Relaxed surfaces of Be2PbSiP4 (I-4)

Miller indices refer to the conventional cell with roughly a = 5.3 Å, c = 10.7 Å. A slab's termination, or an adsorbate's site, needn't be the most stable one. Unless it was free, the lattice is the bulk crystal's, which may come from another functional.

A (110) slab (6 Be, 12 P, 3 Pb and 3 Si atoms), relaxed in r2SCAN+rVV10 with the first 8 atoms held:
24
Lattice="6.4885 0 0 -2.1731 6.1138 0 0 0 24.0565" pbc="T T F"
P 3.313 2.203 10.952
Be 3.244 0 11.203
Si -1.087 3.057 11.203
P -0.981 5.311 11.453
P 2.208 5.619 13.042
Be 0 0 13.073
P -0.239 2.152 13.105
Pb 2.158 3.057 13.073
P -1.04 5.297 7.112
P 3.252 2.303 7.387
Si 2.954 0.21 7.869
Be 5.158 3.243 7.864
Be 2.198 3.002 9.242
Pb 6.456 0.008 9.304
P 0.073 2.567 9.319
P 1.92 5.155 9.38
P -0.993 5.215 14.712
Be -1.065 3.019 14.983
Si 1.079 6.105 14.955
P 3.358 2.25 15.22
Be 1.871 3.206 16.379
Pb 6.31 0.292 16.531
P 1.857 5.268 16.875
P -0.065 2.733 16.952

A (110) slab (12 Be, 24 P, 6 Pb and 6 Si atoms), relaxed in r2SCAN+rVV10:
48
Lattice="7.4834 0 0 0 10.602 0 0 0 25.6451" pbc="T T F"
Si 1.797 2.96 7.431
P 7.366 8.129 8.23
Be 3.738 6.261 8.349
P 3.473 4.16 8.352
Pb 3.863 10.026 8.529
Pb 7.43 4.774 8.728
P 1.716 6.927 8.932
P 5.815 1.559 8.994
P 5.669 6.872 9.033
P 1.825 1.401 9.123
Be 3.811 2.177 9.201
Be 0.017 0.385 9.44
P 7.391 9.094 10.323
P 3.686 3.863 10.58
Si 1.861 8.046 10.936
Be 1.842 2.628 11.048
Si 5.695 2.634 10.994
Be 5.541 7.987 10.973
P 3.739 9.277 11.086
P 0.06 3.903 11.204
P 5.872 6.807 12.747
Pb 0.012 10.581 12.717
Be 3.748 0.065 12.817
Be 7.477 5.366 12.828
P 1.594 6.805 12.777
P 2.147 1.504 12.868
P 5.353 1.506 12.898
Pb 3.729 5.28 12.928
P 3.682 9.204 14.442
P 0.003 3.976 14.559
Be 1.9 7.929 14.597
Si 1.88 2.745 14.709
Be 5.684 2.686 14.672
Si 5.53 7.935 14.651
P 0.056 9.164 15.065
P 3.834 3.793 15.322
Be 3.725 5.686 16.205
Be 7.414 7.478 16.444
P 1.917 6.702 16.522
P 5.556 1.571 16.612
P 2.025 1.626 16.713
P 5.41 6.86 16.651
Pb 3.795 10.075 16.918
Pb 7.362 4.725 17.116
Be 0.004 0.96 17.296
P 0.269 9.461 17.293
P 3.859 2.828 17.416
Si 1.945 8.261 18.215

A (110) slab (10 Be, 20 P, 5 Pb and 5 Si atoms), relaxed in r2SCAN+rVV10 with the first 16 atoms held:
40
Lattice="6.4885 0 0 -2.1731 6.1138 0 0 0 31.5399" pbc="T T F"
P 2.208 5.619 13.042
Be 0 0 13.073
P -0.239 2.152 13.105
Pb 2.158 3.057 13.073
P -1.018 5.26 14.693
Si 3.244 0 14.944
Be -1.087 3.057 14.944
P 3.349 2.254 15.195
Pb 0 0 16.815
P 0.05 2.562 16.784
Be 2.158 3.057 16.815
P 1.918 5.209 16.846
P 3.313 2.203 18.435
Be 3.244 0 18.686
Si -1.087 3.057 18.686
P -0.981 5.311 18.937
P -1.032 5.29 7.093
P 3.253 2.301 7.377
Si 2.952 0.209 7.865
Be 5.159 3.244 7.868
Be 2.19 3.01 9.222
Pb 6.451 0.013 9.274
P 0.067 2.57 9.333
P 1.912 5.161 9.392
P 3.304 2.21 10.923
Be 3.239 0.006 11.235
Si 5.394 3.061 11.223
P -0.995 5.324 11.425
P 2.2 5.637 20.494
Be 4.305 6.112 20.547
P -0.235 2.155 20.589
Pb 2.163 3.076 20.56
P -0.998 5.219 22.184
Si 3.248 0.001 22.417
Be -1.067 3.024 22.462
P 3.356 2.258 22.703
Be 1.866 3.211 23.858
Pb 6.311 0.298 24.003
P 1.853 5.277 24.335
P -0.07 2.738 24.431
